Relaxed surfaces of Bi2Sb3As3O12 (P-1)

Miller indices refer to the conventional cell with roughly a = 4.9 Å, b = 12.8 Å, c = 10.8 Å, alpha = 87.5°, beta = 90.7°, gamma = 95.4°. A slab's termination, or an adsorbate's site, needn't be the most stable one. Unless it was free, the lattice is the bulk crystal's, which may come from another functional.

A (01-2) slab (30 As, 20 Bi, 120 O and 30 Sb atoms), relaxed in r2SCAN with the first 52 atoms held:
200
Lattice="4.9335 0 0 -2.6144 28.0726 0 0 0 38.9285" pbc="T T F"
Sb -0.432 16.712 16.637
As 3.622 2.498 16.731
O 4.707 1.078 16.764
O 0.604 12.319 16.758
O 0.787 15.119 16.835
O 1.852 26.403 16.78
O 1.581 7.651 17.139
Sb 0.6 5.787 17.183
O 2.625 9.962 17.185
O 2.866 21.777 17.177
O -1.089 24.099 17.206
Sb 1.928 19.941 17.268
O -1.5 18.685 17.705
O 2.1 4.653 17.83
As -0.51 12.832 18.064
As 0.764 26.981 18.088
As 2.73 8.51 18.208
As -0.93 22.659 18.231
O 4.008 2.765 18.466
O 0.06 16.805 18.591
Sb 1.566 15.549 19.027
Sb 0.574 1.631 19.112
O -0.351 11.392 19.089
O 0.627 13.714 19.119
O 0.868 25.529 19.111
O 1.912 27.84 19.157
O 1.401 6.34 19.531
O 1.641 9.088 19.515
O 2.707 20.372 19.461
O -2.044 23.171 19.537
As 2.485 4.92 19.564
Sb -1.008 18.778 19.659
O 1.349 3.687 20.242
Bi 1.491 11.464 20.183
O 2.49 17.561 20.253
Bi -2.285 25.549 20.293
O -0.152 1.688 20.997
O 0.989 15.562 21.008
Bi 2.009 21.772 20.957
Bi 0.847 7.784 21.067
Sb 3.346 0.47 21.591
O 0.698 10.16 21.735
O 0.937 12.908 21.719
As -0.147 14.328 21.686
O 1.768 24.15 21.713
O 1.951 26.949 21.79
O 1.711 5.534 22.131
Sb 1.764 17.617 22.138
O 2.745 19.481 22.093
O -1.144 21.792 22.139
Sb 0.773 3.699 22.223
O 2.69 7.857 22.161
O -2.284 26.605 7.33
O 1.621 12.448 7.437
Sb 1.992 24.731 7.615
Sb 0.905 10.615 7.819
O 0.522 1.393 7.892
O 1.878 15.317 7.901
As 3.911 2.427 8.042
O -1.362 23.595 8.04
As 0.317 16.352 8.056
O 2.522 9.487 8.235
As 2.634 13.675 8.201
As -1.319 27.819 8.17
O 3.542 7.017 8.646
O -0.151 21.006 8.727
O -0.297 3.889 8.789
O 1.055 17.796 8.798
Sb 0.243 5.948 9.033
Sb 1.486 19.953 9.087
O 1.516 24.95 9.457
O 3.48 1.736 9.613
As 3.051 8.488 9.601
O 0.457 10.953 9.636
O -0.09 15.637 9.626
Sb -0.767 22.655 9.658
O -1.92 27.61 9.845
O 2.082 13.55 9.911
O 1.466 7.832 10.197
O 2.429 21.806 10.234
Bi 1.81 15.847 10.62
Bi 0.414 1.848 10.664
O -0.233 5.85 10.949
O 1.024 19.748 11.014
Bi 1.882 26.253 11.134
Bi 0.961 12.249 11.264
Sb 3.199 4.85 11.753
As -0.201 18.695 11.819
O 0.807 17.26 11.94
O 4.409 3.267 11.988
O 4.478 0.464 12.097
O 1.79 9.894 12.101
O 2.591 23.874 12.105
O -1.098 26.053 12.139
Sb 0.847 8.119 12.178
O 2.955 12.095 12.247
O 0.985 14.56 12.191
Sb 1.743 22.022 12.186
O 2.335 6.865 12.707
O -1.654 20.936 12.83
As 3.194 1.026 13.205
As -0.376 15.15 13.183
As -1.113 24.644 13.185
As 2.919 10.69 13.274
O 0.236 19.099 13.51
O 3.8 5.036 13.668
Sb 0.349 3.744 14.1
Sb 1.691 17.907 14.197
O 4.251 1.968 14.281
O -0.382 13.769 14.305
O 0.576 16.132 14.34
O 0.658 27.701 14.293
O 1.445 8.496 14.437
O 1.736 11.291 14.508
O 2.45 22.552 14.538
O -2.17 25.303 14.5
As -1.323 21.187 14.588
Sb 2.743 6.968 14.697
Bi -2.341 27.707 15.227
O 1.327 5.726 15.287
O 2.509 19.923 15.267
Bi 1.465 13.714 15.351
Bi 0.849 9.939 15.964
O -0.172 3.758 16.082
O 0.992 17.982 16.084
Bi 1.997 24.034 16.103
O 2.288 2.472 22.633
O 3.277 16.493 22.804
As -0.419 10.72 23.028
As 0.668 24.721 23.031
As 2.795 6.442 23.215
As -1.093 20.375 23.197
O 0.26 14.581 23.427
O 3.917 0.583 23.523
Sb -2.135 27.388 23.908
Sb 1.743 13.379 23.995
O -0.331 9.285 24.055
O 0.723 11.599 24.102
O 0.754 23.326 24.111
O 1.823 25.586 24.099
O 1.584 6.973 24.429
O 2.65 20.959 24.389
O 1.442 4.072 24.457
As -1.334 16.8 24.532
O 2.397 18.105 24.509
Sb 2.846 2.627 24.595
O 1.533 1.231 25.115
O 2.58 15.487 25.239
Bi 1.385 9.328 25.341
Bi 2.582 23.379 25.262
Bi 0.659 5.597 25.8
Bi 1.832 19.697 25.93
O 1.141 13.468 25.956
O 2.309 27.502 25.97
O 0.544 10.643 26.738
Sb -0.364 12.344 26.705
O 1.692 22.029 26.724
O 2.501 5.488 26.85
O 0.502 7.893 26.751
O -1.155 19.585 26.777
O 2.309 24.879 26.759
As 1.219 26.243 26.807
Sb 0.711 1.303 26.918
O 2.279 2.822 26.943
Sb 1.643 15.462 27.015
O 2.36 17.443 27.371
As -0.961 18.117 27.748
As 4.15 8.322 27.937
O 2.002 0.267 27.979
As 2.474 4.174 28.034
O 3.143 14.715 28.016
As 0.632 22.104 28.18
O 0.725 4.383 28.396
O 1.653 26.732 28.465
O 0.224 12.668 28.555
O -0.639 6.894 28.964
O 1.357 20.727 29.027
O 0.193 9.338 29.064
O 1.422 23.39 29.114
O -1.436 18.688 29.346
Sb 1.768 11.71 29.387
Sb -1.716 25.944 29.412
As 2.473 0.657 29.69
O 1.703 2.243 29.987
Sb -1.318 14.642 29.988
Bi 1.218 6.822 30.071
Bi 1.606 17.913 30.099
Bi -0.036 3.47 30.182
O 2.272 13.292 30.408
O -1.327 27.629 30.403
O 2.543 16.14 30.633
Bi 2.897 20.952 30.577
As -0.327 9.629 30.825
O 0.772 10.999 30.947
Sb 0.879 23.879 31
O 2.187 25.311 30.953
O 0.682 5.13 31.162
O 0.563 8.262 31.473
O 2.04 19.354 31.545
O 1.861 22.393 31.724
